Relaxed crystal structures

CaFeAs2O7 (P21/c), relaxed in r2SCAN+U:
{"group": "P2_1/c", "cell": {"a": 7.476, "b": 9.016, "c": 9.487, "beta": 111.67}, "sites": [["Ca", "4e", 0.2411, 0.0645, 0.0809], ["Fe", "4e", 0.3056, 0.0587, 0.6908], ["As", "4e", 0.0759, 0.7397, 0.7614], ["As", "4e", 0.4767, 0.7062, 0.0397], ["O", "4e", 0.0577, 0.6326, 0.6133], ["O", "4e", 0.1279, 0.2417, 0.7049], ["O", "4e", 0.1608, 0.5885, 0.264], ["O", "4e", 0.2455, 0.6498, 0.9212], ["O", "4e", 0.3704, 0.2045, 0.5525], ["O", "4e", 0.4788, 0.0794, 0.324], ["O", "4e", 0.4744, 0.6199, 0.6011]]}

Ca3Fe3(AsO4)4 (P21/c), relaxed in r2SCAN+U:
{"group": "P2_1/c", "cell": {"a": 9.051, "b": 5.088, "c": 17.226, "beta": 116.22}, "sites": [["Ca", "2a", 0, 0, 0], ["Ca", "4e", 0.3074, 0.0385, 0.2687], ["Fe", "2d", 0.5, 0, 0.5], ["Fe", "4e", 0.2018, 0.539, 0.3792], ["As", "4e", 0.0416, 0.5204, 0.1572], ["As", "4e", 0.4384, 0.5128, 0.5989], ["O", "4e", 0.0289, 0.6475, 0.6413], ["O", "4e", 0.0941, 0.1394, 0.5894], ["O", "4e", 0.1432, 0.581, 0.8484], ["O", "4e", 0.1917, 0.038, 0.7585], ["O", "4e", 0.2584, 0.5464, 0.5107], ["O", "4e", 0.4174, 0.201, 0.9164], ["O", "4e", 0.436, 0.6218, 0.6891], ["O", "4e", 0.4848, 0.7042, 0.8942]]}

CaFeO(AsO4) (P212121), relaxed in HSE06:
{"group": "P2_12_12_1", "cell": {"a": 5.895, "b": 7.724, "c": 8.946}, "sites": [["Ca", "4a", 0.0181, 0.1598, 0.1645], ["Fe", "4a", 0.2454, 0.2617, 0.5083], ["As", "4a", 0.0237, 0.5966, 0.6968], ["O", "4a", 0.01, 0.1419, 0.4171], ["O", "4a", 0.0083, 0.9196, 0.9156], ["O", "4a", 0.1031, 0.7546, 0.5799], ["O", "4a", 0.2287, 0.1309, 0.7185], ["O", "4a", 0.2414, 0.5728, 0.8174]]}
